Relaxed structures from a DFT study of a single Cu adatom at a B step (with a triangular microfacet), with Zn in every second site of its edge, of Cu(111)

They can include metastable forms and reference structures, such as a clean host or a free molecule. Learned potentials proposed many of the starting structures, and made any amorphous part.

A clean slab (Cu94Zn2), relaxed in r2SCAN+rVV10 with the first 48 atoms held:
96
Lattice="10.0709 0 0 0 11.8092 0 0 0 24.2" pbc="T T F"
Cu 0 4.294 2
Cu 2.518 4.294 2
Cu 5.035 4.294 2
Cu 7.553 4.294 2
Cu 1.259 6.441 2.38
Cu 3.777 6.441 2.38
Cu 6.294 6.441 2.38
Cu 8.812 6.441 2.38
Cu 0 8.588 2.759
Cu 2.518 8.588 2.759
Cu 5.035 8.588 2.759
Cu 7.553 8.588 2.759
Cu 1.259 10.736 3.139
Cu 3.777 10.736 3.139
Cu 6.294 10.736 3.139
Cu 8.812 10.736 3.139
Cu 0 1.074 3.518
Cu 2.518 1.074 3.518
Cu 5.035 1.074 3.518
Cu 7.553 1.074 3.518
Cu 1.259 3.221 3.898
Cu 3.777 3.221 3.898
Cu 6.294 3.221 3.898
Cu 8.812 3.221 3.898
Cu 0 5.368 4.277
Cu 2.518 5.368 4.277
Cu 5.035 5.368 4.277
Cu 7.553 5.368 4.277
Cu 1.259 7.515 4.657
Cu 3.777 7.515 4.657
Cu 6.294 7.515 4.657
Cu 8.812 7.515 4.657
Cu 0 9.662 5.037
Cu 2.518 9.662 5.037
Cu 5.035 9.662 5.037
Cu 7.553 9.662 5.037
Cu 1.259 0 5.416
Cu 3.777 0 5.416
Cu 6.294 0 5.416
Cu 8.812 0 5.416
Cu 0 2.147 5.796
Cu 2.518 2.147 5.796
Cu 5.035 2.147 5.796
Cu 7.553 2.147 5.796
Cu 1.259 4.294 6.175
Cu 3.777 4.294 6.175
Cu 6.294 4.294 6.175
Cu 8.812 4.294 6.175
Cu -0.001 6.455 6.546
Cu 2.519 6.455 6.546
Cu 5.035 6.455 6.546
Cu 7.554 6.455 6.546
Cu 1.259 8.585 6.931
Cu 3.777 8.584 6.933
Cu 6.294 8.585 6.931
Cu 8.812 8.584 6.933
Cu 0 10.724 7.306
Cu 2.518 10.724 7.306
Cu 5.036 10.724 7.306
Cu 7.553 10.724 7.306
Cu 1.259 1.067 7.675
Cu 3.777 1.064 7.673
Cu 6.294 1.067 7.675
Cu 8.812 1.064 7.673
Cu 2.519 3.219 8.056
Cu 5.034 3.219 8.056
Cu 7.555 3.219 8.056
Cu 10.069 3.219 8.056
Cu 1.259 5.377 8.399
Cu 3.777 5.38 8.403
Cu 6.294 5.377 8.399
Cu 8.812 5.38 8.403
Cu 0 7.569 8.861
Cu 2.518 7.569 8.861
Cu 5.036 7.569 8.861
Cu 7.553 7.569 8.861
Cu 1.259 9.685 9.212
Cu 3.777 9.687 9.213
Cu 6.294 9.685 9.212
Cu 8.812 9.687 9.213
Cu 0 0.006 9.557
Cu 2.518 0.006 9.557
Cu 5.035 0.006 9.557
Cu 7.553 0.006 9.557
Cu 1.259 2.134 9.925
Cu 3.777 2.135 9.923
Cu 6.294 2.134 9.925
Cu 8.812 2.135 9.923
Cu 0.002 4.26 10.302
Cu 2.516 4.26 10.302
Cu 5.037 4.26 10.302
Cu 7.552 4.26 10.302
Cu 1.259 6.369 10.609
Cu 6.294 6.369 10.609
Zn 3.777 6.407 10.699
Zn 8.812 6.407 10.699

A clean slab (Cu94Zn2), relaxed in PBEsol with the first 48 atoms held:
96
Lattice="10.08 0 0 0 11.8198 0 0 0 24.2218" pbc="T T F"
Cu 0 4.298 2.002
Cu 2.52 4.298 2.002
Cu 5.04 4.298 2.002
Cu 7.56 4.298 2.002
Cu 1.26 6.447 2.382
Cu 3.78 6.447 2.382
Cu 6.3 6.447 2.382
Cu 8.82 6.447 2.382
Cu 0 8.596 2.762
Cu 2.52 8.596 2.762
Cu 5.04 8.596 2.762
Cu 7.56 8.596 2.762
Cu 1.26 10.745 3.142
Cu 3.78 10.745 3.142
Cu 6.3 10.745 3.142
Cu 8.82 10.745 3.142
Cu 0 1.075 3.521
Cu 2.52 1.075 3.521
Cu 5.04 1.075 3.521
Cu 7.56 1.075 3.521
Cu 1.26 3.224 3.901
Cu 3.78 3.224 3.901
Cu 6.3 3.224 3.901
Cu 8.82 3.224 3.901
Cu 0 5.373 4.281
Cu 2.52 5.373 4.281
Cu 5.04 5.373 4.281
Cu 7.56 5.373 4.281
Cu 1.26 7.522 4.661
Cu 3.78 7.522 4.661
Cu 6.3 7.522 4.661
Cu 8.82 7.522 4.661
Cu 0 9.671 5.041
Cu 2.52 9.671 5.041
Cu 5.04 9.671 5.041
Cu 7.56 9.671 5.041
Cu 1.26 0 5.421
Cu 3.78 0 5.421
Cu 6.3 0 5.421
Cu 8.82 0 5.421
Cu 0 2.149 5.801
Cu 2.52 2.149 5.801
Cu 5.04 2.149 5.801
Cu 7.56 2.149 5.801
Cu 1.26 4.298 6.181
Cu 3.78 4.298 6.181
Cu 6.3 4.298 6.181
Cu 8.82 4.298 6.181
Cu -0.001 6.461 6.552
Cu 2.521 6.461 6.552
Cu 5.039 6.461 6.552
Cu 7.561 6.461 6.552
Cu 1.26 8.593 6.937
Cu 3.78 8.592 6.939
Cu 6.3 8.593 6.937
Cu 8.82 8.592 6.939
Cu 0 10.734 7.311
Cu 2.52 10.734 7.311
Cu 5.04 10.734 7.311
Cu 7.56 10.734 7.311
Cu 1.26 1.068 7.681
Cu 3.78 1.066 7.679
Cu 6.3 1.068 7.681
Cu 8.82 1.066 7.679
Cu 2.521 3.222 8.062
Cu 5.038 3.222 8.062
Cu 7.561 3.222 8.062
Cu 10.078 3.222 8.062
Cu 1.26 5.381 8.406
Cu 3.78 5.385 8.41
Cu 6.3 5.381 8.406
Cu 8.82 5.385 8.41
Cu 0 7.576 8.87
Cu 2.52 7.576 8.87
Cu 5.04 7.576 8.87
Cu 7.56 7.576 8.87
Cu 1.26 9.696 9.217
Cu 3.78 9.697 9.218
Cu 6.3 9.696 9.217
Cu 8.82 9.697 9.218
Cu 0 0.007 9.563
Cu 2.52 0.007 9.563
Cu 5.04 0.007 9.563
Cu 7.56 0.007 9.563
Cu 1.26 2.135 9.933
Cu 3.78 2.137 9.93
Cu 6.3 2.135 9.933
Cu 8.82 2.137 9.93
Cu 0.002 4.261 10.309
Cu 2.518 4.261 10.309
Cu 5.042 4.261 10.309
Cu 7.558 4.261 10.309
Cu 1.26 6.369 10.615
Cu 6.3 6.369 10.615
Zn 3.78 6.408 10.707
Zn 8.82 6.408 10.707

A clean slab (Cu94Zn2), relaxed in RPBE with the first 48 atoms held:
96
Lattice="10.3891 0 0 0 12.1823 0 0 0 24.9647" pbc="T T F"
Cu 0 4.43 2.063
Cu 2.597 4.43 2.063
Cu 5.194 4.43 2.063
Cu 7.792 4.43 2.063
Cu 1.299 6.645 2.455
Cu 3.896 6.645 2.455
Cu 6.493 6.645 2.455
Cu 9.091 6.645 2.455
Cu 0 8.86 2.846
Cu 2.597 8.86 2.846
Cu 5.194 8.86 2.846
Cu 7.792 8.86 2.846
Cu 1.299 11.075 3.238
Cu 3.896 11.075 3.238
Cu 6.493 11.075 3.238
Cu 9.091 11.075 3.238
Cu 0 1.107 3.629
Cu 2.597 1.107 3.629
Cu 5.194 1.107 3.629
Cu 7.792 1.107 3.629
Cu 1.299 3.322 4.021
Cu 3.896 3.322 4.021
Cu 6.493 3.322 4.021
Cu 9.091 3.322 4.021
Cu 0 5.537 4.413
Cu 2.597 5.537 4.413
Cu 5.194 5.537 4.413
Cu 7.792 5.537 4.413
Cu 1.299 7.752 4.804
Cu 3.896 7.752 4.804
Cu 6.493 7.752 4.804
Cu 9.091 7.752 4.804
Cu 0 9.967 5.196
Cu 2.597 9.967 5.196
Cu 5.194 9.967 5.196
Cu 7.792 9.967 5.196
Cu 1.299 0 5.587
Cu 3.896 0 5.587
Cu 6.493 0 5.587
Cu 9.091 0 5.587
Cu 0 2.215 5.979
Cu 2.597 2.215 5.979
Cu 5.194 2.215 5.979
Cu 7.792 2.215 5.979
Cu 1.299 4.43 6.37
Cu 3.896 4.43 6.37
Cu 6.493 4.43 6.37
Cu 9.091 4.43 6.37
Cu -0.001 6.658 6.749
Cu 2.598 6.658 6.749
Cu 5.194 6.658 6.749
Cu 7.793 6.658 6.749
Cu 1.299 8.854 7.146
Cu 3.896 8.852 7.149
Cu 6.493 8.854 7.146
Cu 9.091 8.852 7.149
Cu 0 11.065 7.527
Cu 2.597 11.065 7.527
Cu 5.195 11.065 7.527
Cu 7.792 11.065 7.527
Cu 1.299 1.103 7.912
Cu 3.896 1.101 7.91
Cu 6.493 1.103 7.912
Cu 9.091 1.101 7.91
Cu 2.599 3.323 8.307
Cu 5.193 3.323 8.307
Cu 7.794 3.323 8.307
Cu 10.387 3.323 8.307
Cu 1.299 5.548 8.662
Cu 6.493 5.548 8.662
Cu 3.896 5.55 8.663
Cu 9.091 5.55 8.663
Cu 0 7.806 9.141
Cu 2.597 7.806 9.141
Cu 5.195 7.806 9.141
Cu 7.791 7.806 9.141
Cu 1.299 9.996 9.487
Cu 3.896 9.996 9.487
Cu 6.493 9.996 9.487
Cu 9.091 9.996 9.487
Cu 0 0.007 9.849
Cu 2.598 0.007 9.849
Cu 5.194 0.007 9.849
Cu 7.792 0.007 9.849
Cu 1.299 2.199 10.232
Cu 3.896 2.202 10.23
Cu 6.493 2.199 10.232
Cu 9.091 2.202 10.23
Cu 0.002 4.387 10.625
Cu 2.595 4.387 10.625
Cu 5.197 4.387 10.625
Cu 7.79 4.387 10.625
Cu 1.299 6.556 10.947
Cu 6.493 6.556 10.947
Zn 3.896 6.598 11.053
Zn 9.091 6.598 11.053
